Relaxed structures: Y2Ga2Ge2N

In Y2Ga2Ge2N, every Ge atom was replaced by Si, Ti or Sn. Each began in the structure of Y2Ga2Ge2N, and the atoms and the lattice relaxed within its symmetry.

Y2Ga2Si2N (I4/mmm), unstable to distortion according to a learned potential, relaxed in PBEsol (VASP):
{"group": "I4/mmm", "cell": {"a": 4.219, "c": 14.078}, "sites": [["Ga", "4c", 0, 0.5, 0], ["N", "2a", 0, 0, 0], ["Si", "4e", 0, 0, 0.3745], ["Y", "4e", 0, 0, 0.1604]]}

Y2Ga2Ti2N (I4/mmm), unstable to distortion according to a learned potential, relaxed in PBEsol (VASP):
{"group": "I4/mmm", "cell": {"a": 4.807, "c": 12.887}, "sites": [["Ga", "4c", 0, 0.5, 0], ["N", "2a", 0, 0, 0], ["Ti", "4e", 0, 0, 0.4163], ["Y", "4e", 0, 0, 0.1662]]}

Y2Ga2Sn2N (I4/mmm), relaxed in PBEsol (VASP):
{"group": "I4/mmm", "cell": {"a": 4.457, "c": 14.716}, "sites": [["Ga", "4c", 0, 0.5, 0], ["N", "2a", 0, 0, 0], ["Sn", "4e", 0, 0, 0.3672], ["Y", "4e", 0, 0, 0.1513]]}

Y2Ga2Sn2N (I4/mmm), held on the lattice of Y2Ga2Ge2N, relaxed in r2SCAN (VASP):
{"group": "I4/mmm", "cell": {"a": 4.267, "c": 14.454}, "sites": [["Ga", "4c", 0, 0.5, 0], ["N", "2a", 0, 0, 0], ["Sn", "4e", 0, 0, 0.3656], ["Y", "4e", 0, 0, 0.1557]]}

Y2Ga2Sn2N (I4/mmm), held on the lattice of Y2Ga2Ge2N, relaxed in PBEsol (VASP):
{"group": "I4/mmm", "cell": {"a": 4.239, "c": 14.31}, "sites": [["Ga", "4c", 0, 0.5, 0], ["N", "2a", 0, 0, 0], ["Sn", "4e", 0, 0, 0.3653], ["Y", "4e", 0, 0, 0.1562]]}
